Relaxed surfaces of CoBO3 (Ama2)

Miller indices refer to the conventional cell with roughly a = 5.1 Å, b = 8.2 Å, c = 4.3 Å. A slab's termination, or an adsorbate's site, needn't be the most stable one. Unless it was free, the lattice is the bulk crystal's, which may come from another functional.

A (101) slab (16 B, 16 Co and 48 O atoms, net moment 0.8 μB), relaxed in r2SCAN with the first 30 atoms held:
80
Lattice="6.507 0 0 0 8.2591 0 0 0 25.8337" pbc="T T F"
O 4.573 0.039 10.696
O 1.32 4.09 10.696
B 6.064 0 10.863
B 2.811 4.13 10.863
O 5.254 5.354 11.821
Co 0.434 6.041 11.786
Co 3.688 6.348 11.786
O 2.001 7.035 11.821
O 2.04 1.224 11.852
O 5.293 2.906 11.852
O 3.28 4.169 12.288
O 0.027 8.22 12.288
B 1.518 0 12.455
B 4.771 4.13 12.455
O 3.962 1.224 13.413
Co 5.648 1.911 13.378
Co 2.395 2.218 13.378
O 0.708 2.906 13.413
O 0.747 5.354 13.444
O 4 7.035 13.444
O 1.987 0.039 13.88
O 5.241 4.09 13.88
B 3.479 0 14.047
B 0.225 4.13 14.047
O 5.961 1.224 15.037
O 2.707 2.906 15.037
O 2.669 5.354 15.005
Co 4.356 6.041 14.971
Co 1.102 6.348 14.971
O 5.922 7.035 15.005
O 5.522 2.919 6.95
O 2.312 1.191 6.957
O 5.786 5.385 7.128
O 2.553 6.99 7.181
Co 0.223 1.67 7.504
Co 3.503 2.444 7.502
B 5.305 4.19 7.713
O 3.806 4.228 7.802
O 0.567 8.168 7.797
B 2.042 8.22 7.755
Co 3.025 5.947 8.48
Co 6.267 6.358 8.53
O 4.614 1.274 8.633
O 1.351 2.825 8.636
O 1.294 5.272 8.59
O 4.556 7.067 8.619
O 5.87 4.055 9.138
O 2.619 0.072 9.152
B 4.088 0.02 9.275
B 0.829 4.078 9.267
O 0.044 1.224 10.234
Co 1.742 1.897 10.213
Co 4.995 2.228 10.21
O 3.3 2.91 10.228
O 3.306 5.378 10.237
O 0.065 7.024 10.251
O 0.692 4.178 15.471
O 3.946 8.209 15.47
B 5.432 0 15.617
B 2.178 4.129 15.617
O 1.335 1.231 16.645
Co 3.027 1.885 16.626
Co 6.28 2.245 16.626
O 4.588 2.899 16.645
O 4.709 5.364 16.594
O 1.456 7.026 16.594
O 2.636 4.166 17.074
O 5.889 8.223 17.074
B 4.131 4.171 17.222
B 0.878 8.218 17.222
Co 1.864 5.853 18.089
Co 5.117 6.536 18.089
O 3.422 1.027 18.194
O 0.168 3.102 18.195
B 6.013 4.205 18.558
O 4.609 4.319 18.588
O 1.356 8.07 18.588
B 2.759 8.184 18.558
O 0.133 5.437 18.765
O 3.387 6.952 18.766

A (010) slab (8 B, 8 Co and 24 O atoms, net moment 4 μB), relaxed in r2SCAN:
40
Lattice="4.1019 0 0 0 5.0513 0 0 0 30.6162" pbc="T T F"
O 0.911 3.722 7.421
B 3.766 3.722 7.838
O 3.035 2.575 8.214
O 3.035 4.869 8.214
Co 1.811 3.722 9.041
Co 3.892 1.196 9.142
O 0.809 2.46 9.955
O 0.81 4.983 9.955
O 2.462 3.722 10.947
O 2.509 1.196 11.132
B 1.676 2.433 11.106
B 1.676 5.011 11.106
O 0.991 2.438 12.401
O 0.991 5.005 12.401
Co 4.031 3.722 13.118
Co 1.966 1.196 13.366
O 3.045 2.483 14.08
O 3.045 4.961 14.08
B 3.834 2.459 15.308
O 0.544 3.722 15.26
B 3.834 4.984 15.308
O 0.544 1.196 15.356
O 3.045 2.435 16.537
O 3.045 5.008 16.537
Co 1.966 3.722 17.25
Co 4.031 1.196 17.498
O 0.991 2.479 18.216
O 0.991 4.964 18.216
B 1.676 2.485 19.51
O 2.509 3.722 19.484
B 1.676 4.958 19.51
O 2.462 1.196 19.669
O 0.81 2.457 20.662
O 0.809 4.986 20.662
Co 3.892 3.722 21.474
Co 1.811 1.196 21.576
O 3.035 0.049 22.402
O 3.035 2.343 22.402
B 3.766 1.196 22.778
O 0.911 1.196 23.195

A (111) slab (16 B, 16 Co and 48 O atoms), relaxed in r2SCAN with the first 32 atoms held:
80
Lattice="6.507 0 0 2.5858 8.8516 0 0 0 25.4216" pbc="T T F"
O 3.28 1.739 10.842
O 5.254 3.013 10.832
O 4.573 6.165 10.842
O 6.547 7.439 10.832
B 4.771 1.643 10.984
Co 6.941 3.667 11.047
B 6.064 6.069 10.984
Co 8.234 8.092 11.047
Co 3.688 3.954 11.158
Co 4.981 8.379 11.158
O 0.708 0.156 11.437
O 2.001 4.582 11.437
O 5.241 1.094 12.3
O 0.747 2.429 12.347
O 6.534 5.52 12.3
O 2.04 6.855 12.347
B 6.732 1.07 12.469
B 8.025 5.496 12.469
O 4 3.998 12.952
O 5.293 8.424 12.952
O 0.694 0.594 13.813
O 2.669 1.868 13.803
O 1.987 5.02 13.813
O 3.962 6.294 13.803
B 2.186 0.497 13.955
Co 4.356 2.521 14.018
B 3.479 4.923 13.955
Co 5.648 6.947 14.018
Co 1.102 2.808 14.129
Co 2.395 7.234 14.129
O 5.922 3.437 14.408
O 7.215 7.863 14.408
O 1.269 1.809 7.007
O 2.562 6.234 7.007
O 7.681 4.156 7.739
O 8.974 8.581 7.739
O 5.85 2.663 7.974
B 7.309 2.763 7.979
O 7.143 7.089 7.974
B 8.602 7.189 7.979
Co 1.587 0.48 8.111
Co 2.88 4.906 8.111
Co 5.086 1.06 8.194
Co 6.379 5.486 8.194
O 3.28 1.337 8.41
O 4.573 5.763 8.41
O 1.336 2.252 9.349
O 2.629 6.677 9.349
O 3.294 3.613 9.362
O 4.587 8.039 9.362
B 2.803 2.24 9.487
B 4.096 6.666 9.487
O 5.28 0.713 9.999
O 6.573 5.139 9.999
O 4.643 1.287 15.313
O 3.946 4.365 15.271
O 5.936 5.713 15.313
O 5.239 8.791 15.271
B 5.426 4.378 15.424
B 6.719 8.804 15.424
O 1.478 2.892 15.946
O 2.771 7.318 15.946
O 5.891 3.836 16.767
O 7.184 8.262 16.767
O 6.546 0.785 16.909
B 7.384 3.823 16.931
O 7.839 5.211 16.909
B 8.676 8.249 16.932
Co 5.108 2.002 17.013
Co 6.401 6.429 17.013
Co 1.77 1.392 17.153
Co 3.063 5.818 17.154
O 3.419 2.249 17.79
O 4.711 6.675 17.79
O 1.347 3.2 18.191
B 2.754 3.386 18.207
O 2.639 7.626 18.192
B 4.046 7.812 18.207
O 2.063 0.13 18.424
O 3.356 4.556 18.424

A (031) slab (20 B, 20 Co and 60 O atoms), relaxed in r2SCAN with the first 40 atoms held:
100
Lattice="5.0513 0 0 0 14.8204 0 0 0 25.0971" pbc="T T F"
Co 1.263 5.345 11.229
Co 1.263 12.755 11.229
B 0 0.839 11.582
B 2.526 0.839 11.582
B 0 8.249 11.582
B 2.526 8.249 11.582
O 3.788 0.144 12.001
O 3.788 7.554 12.001
O 1.263 0.188 12.066
Co 3.788 3.471 12.117
O 1.263 7.598 12.066
Co 3.788 10.881 12.117
O 0.025 2.183 12.154
O 2.501 2.183 12.154
O 0.025 9.593 12.154
O 2.501 9.593 12.154
O 2.551 4.823 12.407
O 5.026 4.823 12.407
O 2.551 12.233 12.407
O 5.026 12.233 12.407
Co 1.263 1.939 13.515
Co 1.263 9.349 13.515
B 0 4.843 13.868
B 2.526 4.843 13.868
B 0 12.253 13.868
B 2.526 12.253 13.868
O 3.788 4.148 14.287
O 3.788 11.559 14.287
Co 3.788 0.065 14.403
O 1.263 4.192 14.352
O 0.025 6.187 14.44
O 2.501 6.187 14.44
Co 3.788 7.475 14.403
O 1.263 11.602 14.352
O 0.025 13.597 14.44
O 2.501 13.597 14.44
O 2.551 1.417 14.693
O 5.026 1.417 14.693
O 2.551 8.827 14.693
O 5.026 8.827 14.693
O 3.788 0.396 5.799
O 3.788 7.801 5.801
O 1.263 0.284 5.854
O 1.263 7.689 5.856
B 0.006 0.655 6.375
B 2.519 0.655 6.375
B 0.006 8.061 6.376
B 2.519 8.061 6.376
O 2.536 1.363 7.557
O 5.04 1.363 7.557
O 2.536 8.77 7.557
O 5.04 8.77 7.557
Co 3.788 2.826 7.755
Co 3.788 10.233 7.757
O 2.542 4.039 7.932
O 5.035 4.039 7.932
O 2.542 11.446 7.933
O 5.035 11.446 7.933
Co 1.263 1.212 8.901
Co 1.263 8.619 8.901
B 0.005 4.165 9.337
B 2.521 4.165 9.337
B 0.004 11.574 9.338
B 2.521 11.574 9.338
O 3.788 3.527 9.898
O 1.263 3.592 9.92
O 0.031 5.585 9.851
O 2.494 5.585 9.851
Co 3.788 6.826 9.929
O 3.788 10.938 9.901
O 1.263 11.003 9.922
O 0.031 12.996 9.851
O 2.494 12.996 9.851
Co 3.788 14.237 9.929
O 2.552 0.797 10.118
O 5.025 0.797 10.118
O 2.552 8.206 10.118
O 5.025 8.206 10.118
Co 1.263 5.996 15.823
Co 1.263 13.406 15.823
B 0.012 1.286 16.184
B 2.514 1.286 16.184
B 0.012 8.696 16.184
B 2.514 8.696 16.184
O 3.788 0.595 16.481
Co 3.788 3.957 16.491
O 3.788 8.005 16.481
Co 3.788 11.367 16.491
O 1.263 0.571 16.552
O 1.263 7.98 16.552
O 2.539 2.616 16.809
O 5.038 2.616 16.809
O 2.539 10.026 16.809
O 5.038 10.026 16.809
O 0.053 5.12 16.989
O 2.473 5.12 16.989
O 0.053 12.53 16.989
O 2.473 12.53 16.989
Co 1.263 3.801 17.198
Co 1.263 11.211 17.198
